Relaxed surfaces of HgBi2 (P-3m1)

Miller indices refer to the conventional cell with roughly a = 4.5 Å, c = 5.6 Å. A slab's termination, or an adsorbate's site, needn't be the most stable one. Unless it was free, the lattice is the bulk crystal's, which may come from another functional.

A (0001) slab (12 Bi and 6 Hg atoms), relaxed in PBEsol:
18
Lattice="4.4257 0 0 0 7.6655 0 0 0 30.8042" pbc="T T F"
Hg 0 0.083 7.632
Bi 0 2.842 9.011
Bi 2.213 6.024 9.064
Bi 2.213 1.235 10.467
Bi 0 5.189 11.036
Hg 2.213 3.554 12.608
Hg 0 0.23 12.682
Bi 2.213 6.257 14.448
Bi 0 2.656 14.631
Bi 2.213 1.177 16.174
Bi 0 5.241 16.356
Hg 2.213 3.602 18.122
Hg 0 0.278 18.197
Bi 2.213 6.31 19.768
Bi 0 2.598 20.338
Bi 0 5.474 21.741
Bi 2.213 0.991 21.793
Hg 2.213 3.75 23.172

A (0001) slab (6 Bi and 3 Hg atoms), relaxed in PBEsol with the first 3 atoms held:
9
Lattice="4.4257 0 0 -2.2128 3.8328 0 0 0 28.9786" pbc="T T F"
Hg 0 0 12.678
Bi 0 2.555 14.504
Bi 2.213 1.278 16.301
Hg 0 0 6.953
Bi 0 2.555 8.999
Bi 2.213 1.278 10.705
Hg 0 0 18.186
Bi 0 2.555 20.212
Bi 2.213 1.278 21.889

A (10-13) slab (40 Bi and 20 Hg atoms), relaxed in PBEsol with the first 26 atoms held:
60
Lattice="8.8514 0 0 2.2128 12.7237 0 0 0 30.8713" pbc="T T F"
Hg 4.426 2.333 12.153
Hg 8.851 2.333 12.153
Bi 4.426 5.424 12.709
Bi 8.851 5.424 12.709
Bi 4.426 8.502 13.239
Bi 8.851 8.502 13.239
Hg 4.426 11.593 13.795
Hg 8.851 11.593 13.795
Bi 2.213 1.96 14.35
Bi 6.639 1.96 14.35
Bi 2.213 5.038 14.88
Bi 6.639 5.038 14.88
Hg 2.213 8.129 15.436
Hg 6.639 8.129 15.436
Bi 2.213 11.22 15.991
Bi 6.639 11.22 15.991
Bi 4.426 1.575 16.521
Bi 8.851 1.575 16.521
Hg 4.426 4.666 17.077
Hg 8.851 4.666 17.077
Bi 4.426 7.756 17.632
Bi 8.851 7.756 17.632
Bi 4.426 10.835 18.162
Bi 8.851 10.835 18.162
Hg 2.213 1.202 18.718
Hg 6.639 1.202 18.718
Bi 7.469 6.694 7.524
Hg 8.784 0.779 7.603
Bi 4.386 3.859 8.078
Bi 8.722 3.873 8.085
Bi 4.68 6.823 8.825
Hg 8.636 9.074 8.792
Hg 4.46 10.017 8.884
Bi 8.804 12.006 9.255
Bi 2.375 0.268 9.533
Hg 1.295 6.418 9.637
Bi 6.553 2.606 9.847
Bi 2.229 3.472 10.182
Hg 6.8 5.586 10.525
Bi 6.566 8.781 11.133
Bi 2.215 8.95 11.095
Bi 2.215 12.093 11.336
Bi 6.71 11.912 11.521
Bi 2.141 4.346 19.35
Bi 6.637 4.166 19.536
Bi 2.285 7.478 19.738
Bi 6.636 7.308 19.777
Hg 2.052 10.673 20.346
Bi 4.409 0.062 20.689
Bi 8.937 0.929 21.024
Hg 7.557 9.84 21.234
Bi 4.263 3.267 21.338
Bi 8.898 4.252 21.617
Hg 4.392 6.241 21.987
Bi 4.171 9.436 22.046
Hg 9.067 7.185 22.079
Bi 4.466 12.4 22.794
Bi 8.981 12.385 22.786
Hg 6.706 2.756 23.269
Bi 10.234 9.565 23.347
